Relaxed crystal structures

In2Ti2O7 (C2/m), relaxed in r2SCAN:
{"group": "C2/m", "cell": {"a": 6.493, "b": 9.064, "c": 5.208, "beta": 100.72}, "sites": [["In", "4g", 0, 0.3117, 0], ["Ti", "4i", 0.2501, 0, 0.3994], ["O", "2c", 0, 0, 0.5], ["O", "4i", 0.429, 0, 0.7271], ["O", "8j", 0.2322, 0.1699, 0.2062]]}

Sr4Zr3O10 (Pbca), relaxed in r2SCAN:
{"group": "Pbca", "cell": {"a": 5.817, "b": 5.832, "c": 29.125}, "sites": [["Sr", "8c", 0.0047, 0.0291, 0.4299], ["Sr", "8c", 0.0099, 0.5289, 0.794], ["Zr", "4a", 0, 0, 0], ["Zr", "8c", 0.0014, -0.0013, 0.1417], ["O", "8c", 0.0629, 0.5197, 0.288], ["O", "8c", 0.0717, 0.5177, 0.5704], ["O", "8c", 0.2133, 0.7132, 0.9894], ["O", "8c", 0.2137, 0.7138, 0.1506], ["O", "8c", 0.2149, 0.7146, 0.8689]]}
